Relaxed structures: P63/mmc Li3As(0001) on F-43m InP(111)B

4 cells of Li3As(0001) on 4 of InP(111)B, with [1-210] along [10-1]; the film is strained by −4.2% and −4.2% in the plane and −0.4% along its normal. The learned potential PET-MAD placed the film on the substrate, for up to three pairs of terminations. DFT then relaxed up to 6 Å on each side of the interface, with the rest of the substrate held and the rest of the film rigid, and the same atoms of each slab alone.

The interface (24 As, 28 In, 72 Li and 28 P atoms), relaxed in r2SCAN+rVV10:
152
Lattice="8.3241 0 0 -4.162 7.2089 0 0 0 57.6" pbc="T T F"
In 4.173 2.575 6.53
In -2.222 5.916 6.529
In 2.248 5.921 6.528
P 0.015 0.289 6.645
P -1.818 3.456 6.645
P 1.844 3.461 6.641
P 0.013 7.205 6.713
In 0.009 0.018 9.233
In -2.058 3.595 9.233
In 2.071 3.595 9.23
In 0.01 7.208 9.323
P 2.083 1.206 10.121
P 6.259 1.204 10.122
P 0.007 4.796 10.121
P 4.169 4.805 10.102
In 2.081 1.202 12.662
In 6.243 1.202 12.662
In 0 4.806 12.662
In 4.162 4.806 12.662
P 0 2.403 13.511
P 4.162 2.403 13.511
P -2.081 6.007 13.511
P 2.081 6.007 13.511
In 0 2.403 16.06
In 4.162 2.403 16.06
In -2.081 6.007 16.06
In 2.081 6.007 16.06
P 0 0 16.909
P 4.162 0 16.909
P -2.081 3.604 16.909
P 2.081 3.604 16.909
In 0 0 19.458
In 4.162 0 19.458
In -2.081 3.604 19.458
In 2.081 3.604 19.458
P 2.081 1.202 20.308
P 6.243 1.202 20.308
P 0 4.806 20.308
P 4.162 4.806 20.308
In 2.081 1.202 22.856
In 6.243 1.202 22.856
In 0 4.806 22.856
In 4.162 4.806 22.856
P -0.005 2.4 23.704
P 4.168 2.4 23.703
P -2.081 6.007 23.687
P 2.081 6.014 23.704
In 4.209 2.376 26.249
In -2.1 6.018 26.214
In -0.077 2.377 26.251
In 2.065 6.087 26.251
P 2.068 3.612 26.984
P 4.146 0.006 27.278
P 8.312 0.007 27.278
P 6.229 3.614 27.278
Li 2.058 0.694 28.803
Li 6.2 1.223 28.787
Li -0.459 5.07 28.789
Li 4.594 5.078 28.798
In 2.077 3.607 29.515
Li 4.171 0.016 30.135
Li 8.273 0.027 30.134
Li 6.232 3.585 30.135
As -2.097 6.014 30.602
As 0.032 2.434 30.721
As 4.121 2.425 30.72
As 2.067 5.963 30.722
Li 2.074 1.042 31.724
Li -0.153 4.893 31.72
Li 4.294 4.889 31.722
Li 6.243 1.2 31.765
Li 2.064 3.61 32.112
Li -2.09 6.01 33.237
Li -0.056 2.38 33.288
Li 4.204 2.378 33.287
Li 2.073 6.064 33.288
Li 4.156 0.003 34.535
Li 8.318 0.003 34.535
As 2.075 1.204 34.537
As 6.237 1.204 34.537
Li 2.075 3.607 34.535
Li 6.237 3.607 34.535
As -0.006 4.808 34.537
As 4.156 4.808 34.537
Li -0.006 2.405 35.806
Li 4.156 2.405 35.806
Li -2.087 6.01 35.806
Li 2.075 6.01 35.806
Li 2.075 1.204 37.126
Li 6.237 1.204 37.126
Li -0.006 4.808 37.126
Li 4.156 4.808 37.126
Li 4.155 0.003 38.395
Li 8.318 0.003 38.395
As -0.006 2.405 38.396
As 4.156 2.405 38.396
Li 2.074 3.607 38.395
Li 6.236 3.607 38.395
As -2.087 6.01 38.396
As 2.075 6.01 38.396
Li 2.075 1.204 39.665
Li 6.237 1.204 39.665
Li -0.006 4.808 39.665
Li 4.156 4.808 39.665
Li -0.006 2.405 40.985
Li 4.156 2.405 40.985
Li -2.087 6.009 40.985
Li 2.075 6.009 40.985
Li 4.156 0.003 42.254
Li 8.318 0.003 42.254
As 2.075 1.204 42.255
As 6.237 1.204 42.255
Li 2.075 3.607 42.254
Li 6.237 3.607 42.254
As -0.006 4.808 42.255
As 4.156 4.808 42.255
Li -0.006 2.405 43.524
Li 4.156 2.405 43.524
Li -2.087 6.01 43.524
Li 2.075 6.01 43.524
Li 2.075 1.204 44.844
Li 6.237 1.204 44.844
Li -0.006 4.808 44.844
Li 4.156 4.808 44.844
Li 4.155 0.003 46.114
Li 8.318 0.003 46.114
As -0.006 2.405 46.114
As 4.156 2.405 46.114
Li 2.074 3.607 46.114
Li 6.236 3.607 46.114
As -2.087 6.01 46.114
As 2.075 6.01 46.114
Li 2.074 1.202 47.384
Li 6.236 1.202 47.384
Li -0.007 4.807 47.384
Li 4.155 4.807 47.384
Li -0.005 2.404 48.675
Li 4.157 2.404 48.675
Li -2.086 6.008 48.675
Li 2.076 6.008 48.675
Li 4.157 0.003 49.877
Li 8.319 0.003 49.877
Li 2.076 3.607 49.877
Li 6.238 3.607 49.877
As 2.076 1.203 49.995
As 6.238 1.203 49.995
As -0.005 4.808 49.995
As 4.157 4.808 49.995
Li -0.004 2.406 51.159
Li 4.158 2.406 51.159
Li -2.085 6.011 51.159
Li 2.077 6.011 51.159

The strained slab of P63/mmc Li3As(0001) alone (24 As and 72 Li atoms), relaxed in r2SCAN+rVV10:
96
Lattice="8.3241 0 0 -4.162 7.2089 0 0 0 35.84" pbc="T T F"
Li 2.081 1.22 7.068
Li 6.219 1.184 7.077
Li 0.01 4.828 7.07
Li 4.13 4.812 7.074
As -0.01 2.411 8.234
As 4.152 2.411 8.236
As -2.093 6.016 8.236
As 2.068 6.015 8.245
Li 6.232 3.612 8.304
Li 4.147 0.01 8.399
Li 8.312 0.008 8.355
Li 2.069 3.612 8.402
Li 2.058 1.204 9.557
Li 6.242 1.23 9.562
Li -0.034 4.803 9.56
Li 4.167 4.818 9.564
Li -0.011 2.412 10.866
Li 4.151 2.415 10.86
Li -2.095 6.024 10.866
Li 2.065 6.018 10.861
Li 4.148 0.011 12.138
Li 8.31 0.011 12.138
As 2.067 1.212 12.139
As 6.229 1.212 12.139
Li 2.067 3.615 12.138
Li 6.229 3.615 12.138
As -0.014 4.816 12.139
As 4.148 4.816 12.139
Li -0.013 2.413 13.408
Li 4.149 2.413 13.408
Li -2.095 6.018 13.408
Li 2.067 6.018 13.408
Li 2.067 1.212 14.729
Li 6.229 1.212 14.729
Li -0.014 4.816 14.729
Li 4.148 4.816 14.729
Li 4.148 0.01 15.998
Li 8.31 0.01 15.998
As -0.014 2.413 15.998
As 4.149 2.413 15.998
Li 2.067 3.615 15.998
Li 6.229 3.615 15.998
As -2.095 6.018 15.998
As 2.067 6.018 15.998
Li 2.068 1.212 17.268
Li 6.23 1.212 17.268
Li -0.013 4.816 17.268
Li 4.149 4.816 17.268
Li -0.013 2.413 18.588
Li 4.149 2.413 18.588
Li -2.095 6.017 18.588
Li 2.068 6.017 18.588
Li 4.148 0.011 19.857
Li 8.31 0.011 19.857
As 2.067 1.212 19.858
As 6.229 1.212 19.858
Li 2.067 3.615 19.857
Li 6.229 3.615 19.857
As -0.014 4.816 19.858
As 4.148 4.816 19.858
Li -0.013 2.413 21.127
Li 4.149 2.413 21.127
Li -2.095 6.018 21.127
Li 2.067 6.018 21.127
Li 2.067 1.212 22.447
Li 6.229 1.212 22.447
Li -0.014 4.816 22.447
Li 4.148 4.816 22.447
Li 4.148 0.01 23.716
Li 8.31 0.01 23.716
As -0.014 2.413 23.717
As 4.149 2.413 23.717
Li 2.067 3.615 23.716
Li 6.229 3.615 23.716
As -2.095 6.018 23.717
As 2.067 6.018 23.717
Li 2.067 1.21 24.987
Li 6.229 1.21 24.987
Li -0.014 4.815 24.987
Li 4.148 4.815 24.987
Li -0.012 2.411 26.278
Li 4.15 2.411 26.278
Li -2.093 6.016 26.278
Li 2.069 6.016 26.278
Li 4.15 0.01 27.48
Li 8.312 0.01 27.48
Li 2.069 3.615 27.48
Li 6.231 3.615 27.48
As 2.069 1.211 27.598
As 6.231 1.211 27.598
As -0.012 4.816 27.598
As 4.15 4.816 27.598
Li -0.012 2.414 28.762
Li 4.15 2.414 28.762
Li -2.093 6.019 28.762
Li 2.069 6.019 28.762

The interface (24 As, 28 In, 72 Li and 28 P atoms), relaxed in r2SCAN+rVV10:
152
Lattice="8.3241 0 0 -4.162 7.2089 0 0 0 60.48" pbc="T T F"
P -2.079 6.01 6.908
In -2.077 3.839 8.476
In -3.952 7.098 8.482
In -0.203 7.091 8.483
P 6.247 1.202 9.065
In 2.088 3.614 9.367
P 2.087 1.191 9.657
P -0.014 4.817 9.656
P 4.189 4.822 9.657
In 6.242 1.203 11.846
In 2.081 1.203 12.182
In 0.002 4.806 12.182
In 4.161 4.806 12.183
P 0 2.403 12.942
P 4.162 2.403 12.942
P -2.081 6.007 12.942
P 2.081 6.007 12.942
In 0 2.403 15.491
In 4.162 2.403 15.491
In -2.081 6.007 15.491
In 2.081 6.007 15.491
P 0 0 16.34
P 4.162 0 16.34
P -2.081 3.604 16.34
P 2.081 3.604 16.34
In 0 0 18.889
In 4.162 0 18.889
In -2.081 3.604 18.889
In 2.081 3.604 18.889
P 2.081 1.202 19.739
P 6.243 1.202 19.739
P 0 4.806 19.739
P 4.162 4.806 19.739
In 2.081 1.202 22.287
In 6.243 1.202 22.287
In 0 4.806 22.287
In 4.162 4.806 22.287
P 0 2.403 23.137
P 4.162 2.403 23.137
P -2.081 6.007 23.137
P 2.081 6.007 23.137
In 0.02 2.385 25.683
In 4.136 2.397 25.69
In -2.115 5.994 25.682
In 2.085 5.954 25.683
P 6.25 3.584 26.514
P -0.008 7.171 26.494
P 4.142 7.19 26.522
P 2.071 3.579 26.595
In 4.117 0.208 29.003
In 6.064 3.478 29.039
In 4.143 7.145 29.066
In 1.877 3.65 29.19
P 6.239 1.135 30.077
P 2.03 1.151 30.082
P 4.124 4.765 30.075
Li 4.05 2.39 31.589
Li -2.191 5.989 31.636
Li -0.099 2.478 31.665
Li 1.898 5.933 31.675
Li 2.012 1.149 32.689
Li 6.181 1.151 32.674
Li 4.099 4.765 32.675
As 1.993 3.571 33.26
As 6.172 3.565 33.257
Li -0.073 4.759 33.274
As -0.076 7.156 33.254
As 4.073 7.172 33.317
Li -0.11 2.307 34.446
Li 4.067 2.369 34.382
Li -2.23 6.003 34.437
Li 2.032 6.016 34.447
Li 1.974 3.574 35.837
Li 6.144 3.576 35.835
Li -0.105 7.17 35.835
Li 4.062 7.174 35.874
Li 1.972 1.172 37.143
Li 6.134 1.172 37.143
As -0.109 2.373 37.145
As 4.053 2.373 37.145
Li -0.109 4.776 37.143
Li 4.053 4.776 37.143
As -2.19 5.978 37.145
As 1.972 5.978 37.145
Li 1.972 3.575 38.414
Li 6.134 3.575 38.414
Li -0.109 7.179 38.414
Li 4.053 7.179 38.414
Li -0.109 2.373 39.734
Li 4.053 2.373 39.734
Li -2.19 5.978 39.734
Li 1.972 5.978 39.734
Li 1.972 1.172 41.003
Li 6.134 1.172 41.003
As 1.972 3.575 41.004
As 6.134 3.575 41.004
Li -0.109 4.776 41.003
Li 4.053 4.776 41.003
As -0.109 7.179 41.004
As 4.053 7.179 41.004
Li -0.109 2.373 42.273
Li 4.053 2.373 42.273
Li -2.19 5.978 42.273
Li 1.972 5.978 42.273
Li 1.972 3.575 43.593
Li 6.134 3.575 43.593
Li -0.109 7.179 43.593
Li 4.053 7.179 43.593
Li 1.972 1.172 44.862
Li 6.134 1.172 44.862
As -0.109 2.373 44.863
As 4.053 2.373 44.863
Li -0.109 4.776 44.862
Li 4.053 4.776 44.862
As -2.19 5.978 44.863
As 1.972 5.978 44.863
Li 1.972 3.575 46.132
Li 6.134 3.575 46.132
Li -0.109 7.179 46.132
Li 4.053 7.179 46.132
Li -0.109 2.373 47.453
Li 4.053 2.373 47.453
Li -2.19 5.978 47.453
Li 1.972 5.978 47.453
Li 1.972 1.172 48.722
Li 6.134 1.172 48.722
As 1.972 3.575 48.722
As 6.134 3.575 48.722
Li -0.109 4.776 48.722
Li 4.053 4.776 48.722
As -0.109 7.179 48.722
As 4.053 7.179 48.722
Li -0.109 2.372 49.992
Li 4.053 2.372 49.992
Li -2.19 5.976 49.992
Li 1.972 5.976 49.992
Li 1.974 3.573 51.283
Li 6.136 3.573 51.283
Li -0.107 7.177 51.283
Li 4.055 7.177 51.283
Li 1.973 1.172 52.485
Li 6.135 1.172 52.485
Li -0.108 4.776 52.485
Li 4.054 4.776 52.485
As -0.108 2.373 52.603
As 4.055 2.373 52.603
As -2.188 5.977 52.603
As 1.974 5.977 52.603
Li 1.974 3.576 53.767
Li 6.136 3.576 53.767
Li -0.107 7.18 53.767
Li 4.055 7.18 53.767
